Relaxed crystal structures

Li5TaO5 (C2/m), relaxed in r2SCAN+rVV10:
{"group": "C2/m", "cell": {"a": 9.675, "b": 3.989, "c": 5.783, "beta": 108.6}, "sites": [["Li", "2a", 0, 0, 0], ["Li", "4i", 0.2872, 0, 0.154], ["Li", "4i", 0.309, 0, 0.6404], ["Ta", "2c", 0, 0, 0.5], ["O", "2d", 0, 0.5, 0.5], ["O", "4i", 0.1465, 0, 0.3266], ["O", "4i", 0.1569, 0, 0.8185]]}

Ca4YO(BO3)3 (Cm), relaxed in r2SCAN+rVV10:
{"group": "Cm", "cell": {"a": 8.029, "b": 15.926, "c": 3.509, "beta": 101.2}, "sites": [["Ca", "4b", 0, 0.112, 0], ["Ca", "4b", 0.1207, 0.3167, 0.3232], ["Y", "2a", 0.3613, 0, 0.6726], ["B", "2a", 0.7316, 0, 0.3714], ["B", "4b", 0.3091, 0.1938, 0.7542], ["O", "2a", 0.1888, 0, 0.0932], ["O", "2a", 0.5567, 0, 0.272], ["O", "4b", 0.1498, 0.1728, 0.5577], ["O", "4b", 0.3181, 0.4251, 0.4207], ["O", "4b", 0.3316, 0.268, 0.956], ["O", "4b", 0.4455, 0.1409, 0.7457]]}

MgZn7O8 (P3m1), relaxed in r2SCAN+rVV10:
{"group": "P3m1", "cell": {"a": 6.468, "c": 5.188}, "sites": [["Mg", "1a", 0, 0, 0], ["Zn", "1b", "1/3", "2/3", 0.498], ["Zn", "3d", 0.5007, 0.4993, 0.9973], ["Zn", "3d", 0.8333, 0.1667, 0.5001], ["O", "1a", 0, 0, 0.3783], ["O", "1b", "1/3", "2/3", 0.8795], ["O", "3d", 0.5001, 0.4999, 0.3793], ["O", "3d", 0.8345, 0.1655, 0.8809]]}

Ho2O2(CN2) (P-3m1), relaxed in r2SCAN+rVV10:
{"group": "P-3m1", "cell": {"a": 3.668, "c": 8.127}, "sites": [["Ho", "2d", "1/3", "2/3", 0.3231], ["C", "1a", 0, 0, 0], ["O", "2d", "1/3", "2/3", 0.6025], ["N", "2c", 0, 0, 0.1509]]}
